Relaxed structures: P6/mmm YSi2(10-10) on F-43m BeSe(110)

6 cells of YSi2(10-10) on 5 of BeSe(110), with [1-21-6] along [1-11]; the film is strained by +0.9% and −3.9% in the plane and +1.7% along its normal. The learned potential PET-MAD placed the film on the substrate, for up to three pairs of terminations. DFT then relaxed up to 6 Å on each side of the interface, with the rest of the substrate held and the rest of the film rigid, and the same atoms of each slab alone.

The interface (50 Be, 50 Se, 48 Si and 24 Y atoms), relaxed in r2SCAN+rVV10:
172
Lattice="-7.291 5.1555 0 -3.6455 -10.311 0 0 0 44.8" pbc="T T F"
Se -3.643 -9.103 6.672
Se -7.289 -3.948 6.672
Se -3.643 -3.948 6.672
Se -7.289 1.208 6.672
Se -3.643 1.208 6.672
Be -5.466 -8.102 7.22
Be -9.112 -2.946 7.22
Be -5.466 -2.946 7.22
Be -1.821 -2.946 7.22
Be -5.466 2.209 7.22
Be -3.643 -10.3 8.55
Se -9.112 -6.44 8.612
Se -5.467 -6.44 8.612
Be -7.288 -5.144 8.55
Be -3.643 -5.144 8.55
Se -9.112 -1.284 8.612
Se -5.467 -1.284 8.612
Se -1.821 -1.284 8.612
Be -7.288 0.011 8.55
Be -3.643 0.011 8.55
Se -3.645 -9.031 10.419
Be -5.467 -7.738 10.441
Se -7.29 -3.875 10.419
Se -3.645 -3.875 10.419
Be -9.112 -2.582 10.441
Be -5.467 -2.582 10.441
Be -1.821 -2.582 10.441
Se -7.29 1.28 10.419
Se -3.645 1.28 10.419
Be -5.467 2.573 10.441
Se -5.468 -6.444 12.241
Be -7.291 -5.155 12.241
Be -3.646 -5.156 12.241
Se -9.114 -1.289 12.241
Se -5.468 -1.289 12.241
Se -1.823 -1.289 12.241
Be -7.291 0 12.241
Be -3.646 0 12.241
Be 0 0 12.241
Se -5.468 3.867 12.241
Se -3.646 -9.022 14.064
Be -5.468 -7.733 14.064
Se -7.291 -3.867 14.064
Se -3.646 -3.867 14.064
Be -9.114 -2.578 14.064
Be -5.468 -2.578 14.064
Be -1.823 -2.578 14.064
Se -7.291 1.289 14.064
Se -3.646 1.289 14.064
Be -5.468 2.578 14.064
Se -5.468 -6.444 15.886
Be -7.291 -5.155 15.886
Be -3.646 -5.156 15.886
Se -9.114 -1.289 15.886
Se -5.468 -1.289 15.886
Se -1.823 -1.289 15.886
Be -7.291 0 15.886
Be -3.646 0 15.886
Be 0 0 15.886
Se -5.468 3.867 15.886
Se -3.646 -9.022 17.709
Be -5.468 -7.733 17.709
Se -7.291 -3.867 17.709
Se -3.646 -3.867 17.709
Be -9.114 -2.578 17.709
Be -5.468 -2.578 17.709
Be -1.823 -2.578 17.709
Se -7.291 1.289 17.709
Se -3.646 1.289 17.709
Be -5.468 2.578 17.709
Se -9.108 -6.446 19.503
Se -5.463 -6.434 19.494
Be -7.297 -5.15 19.517
Be -3.643 -5.128 19.549
Se -5.493 -1.278 19.497
Se -1.814 -1.288 19.535
Be -7.32 0.009 19.548
Be -3.648 -0.032 19.487
Be -7.279 5.147 19.537
Se -9.132 -1.29 19.569
Be -5.455 -7.846 21.207
Be -5.477 -2.537 21.316
Se -3.649 1.247 21.27
Be -5.474 2.514 21.266
Se -3.615 -9.061 21.405
Se -7.307 -3.805 21.364
Se -3.66 -3.792 21.356
Be -1.813 -2.516 21.415
Se -7.323 1.314 21.373
Be -9.159 -2.514 21.462
Be -7.265 -5.443 22.746
Se -5.443 -6.563 22.946
Be -3.774 -5.104 23.128
Se -5.531 -1.17 23.064
Be -3.581 -0.046 23.069
Se -5.447 3.787 23.067
Be -7.257 5.091 23.228
Se -1.807 -1.334 23.304
Se -9.195 -1.165 23.291
Be -7.39 0.093 23.252
Si -3.35 1.144 24.911
Si -4.815 -4.26 25.023
Si -9.758 -3.885 25.306
Si -5.918 -2.172 25.335
Si -7.818 1.455 25.35
Si -8.056 -7.162 25.428
Y -4.949 -7.441 25.625
Y -8.695 -1.243 26.325
Y -3.066 -2.581 26.476
Y -7.005 3.962 26.645
Y -7.244 -4.635 26.657
Y -5.392 0.52 26.727
Si -2.478 0.235 26.9
Si -4.254 -5.174 27.121
Si -10.017 -3.627 27.594
Si -8.013 1.384 27.646
Si -6.088 -2.097 27.744
Si -7.838 -7.229 27.791
Si -5.84 -6.336 28.661
Si -2.552 -4.738 28.733
Si -0.899 0.499 28.711
Si -8.048 -2.924 28.79
Si -4.094 -1.122 28.756
Si -6.146 2.244 28.851
Y -8.821 -5.505 30.031
Y -5.191 -3.797 29.985
Y -7.005 -0.372 30.003
Y -3.384 1.395 30.044
Y -3.397 -7.247 30.071
Y -1.572 -2.096 30.062
Si -4.296 -9.795 31.133
Si -6.119 -6.358 31.133
Si -2.473 -4.639 31.133
Si -7.941 -2.921 31.133
Si -4.296 -1.202 31.133
Si -6.119 2.235 31.133
Si -7.94 -7.221 32.344
Si -4.294 -5.503 32.344
Si -9.763 -3.784 32.344
Si -6.117 -2.066 32.344
Si -2.472 -0.347 32.344
Si -7.94 1.371 32.344
Y -5.207 -8.079 33.463
Y -7.03 -4.642 33.463
Y -3.385 -2.924 33.463
Y -8.853 -1.205 33.463
Y -5.207 0.513 33.463
Y -7.03 3.95 33.463
Si -7.94 -7.221 34.672
Si -4.294 -5.502 34.672
Si -9.763 -3.784 34.672
Si -6.117 -2.065 34.672
Si -2.472 -0.347 34.672
Si -7.94 1.372 34.672
Si -4.294 -9.795 35.894
Si -6.117 -6.358 35.894
Si -2.472 -4.639 35.894
Si -7.94 -2.921 35.894
Si -4.294 -1.202 35.894
Si -6.117 2.235 35.894
Y -3.38 -7.222 37.086
Y -8.848 -5.503 37.086
Y -5.203 -3.785 37.086
Y -1.557 -2.066 37.086
Y -7.025 -0.348 37.086
Y -3.38 1.371 37.086
Si -4.294 -9.802 38.182
Si -6.117 -6.365 38.182
Si -2.471 -4.646 38.182
Si -7.94 -2.928 38.182
Si -4.294 -1.209 38.182
Si -6.117 2.228 38.182

The strained slab of P6/mmm YSi2(10-10) alone (48 Si and 24 Y atoms), relaxed in r2SCAN+rVV10:
72
Lattice="-7.291 5.1555 0 -3.6455 -10.311 0 0 0 25.92" pbc="T T F"
Si -7.995 -7.181 6.568
Si -4.349 -5.463 6.568
Si -9.818 -3.744 6.568
Si -6.172 -2.026 6.568
Si -2.527 -0.308 6.568
Si -7.995 1.411 6.568
Y -5.261 -8.041 7.686
Y -7.083 -4.604 7.687
Y -3.438 -2.885 7.687
Y -8.906 -1.167 7.687
Y -5.261 0.552 7.686
Y -7.084 3.989 7.686
Si -7.995 -7.181 8.836
Si -4.35 -5.463 8.836
Si -9.818 -3.744 8.836
Si -6.173 -2.025 8.836
Si -2.527 -0.307 8.836
Si -7.995 1.412 8.836
Si -4.349 -9.76 10.055
Si -6.172 -6.324 10.055
Si -2.526 -4.605 10.055
Si -7.995 -2.886 10.055
Si -4.349 -1.168 10.055
Si -6.172 2.269 10.055
Y -3.439 -7.182 11.25
Y -8.907 -5.463 11.25
Y -5.262 -3.745 11.25
Y -1.616 -2.026 11.25
Y -7.084 -0.308 11.25
Y -3.439 1.411 11.25
Si -4.351 -9.758 12.354
Si -6.174 -6.321 12.354
Si -2.529 -4.603 12.354
Si -7.997 -2.884 12.354
Si -4.351 -1.166 12.354
Si -6.174 2.271 12.354
Si -7.996 -7.185 13.566
Si -4.35 -5.466 13.566
Si -9.818 -3.748 13.566
Si -6.173 -2.029 13.566
Si -2.527 -0.311 13.566
Si -7.996 1.408 13.566
Y -5.263 -8.043 14.684
Y -7.086 -4.606 14.684
Y -3.44 -2.887 14.684
Y -8.909 -1.169 14.684
Y -5.263 0.55 14.684
Y -7.086 3.987 14.684
Si -7.996 -7.184 15.894
Si -4.35 -5.466 15.894
Si -9.818 -3.747 15.894
Si -6.173 -2.029 15.894
Si -2.527 -0.31 15.894
Si -7.996 1.408 15.894
Si -4.35 -9.758 17.116
Si -6.173 -6.321 17.116
Si -2.527 -4.603 17.116
Si -7.996 -2.884 17.116
Si -4.35 -1.166 17.116
Si -6.173 2.271 17.116
Y -3.436 -7.186 18.308
Y -8.904 -5.467 18.308
Y -5.258 -3.748 18.308
Y -1.613 -2.03 18.308
Y -7.081 -0.312 18.308
Y -3.436 1.407 18.308
Si -4.35 -9.765 19.403
Si -6.173 -6.329 19.403
Si -2.527 -4.61 19.403
Si -7.995 -2.892 19.403
Si -4.35 -1.173 19.403
Si -6.173 2.264 19.403
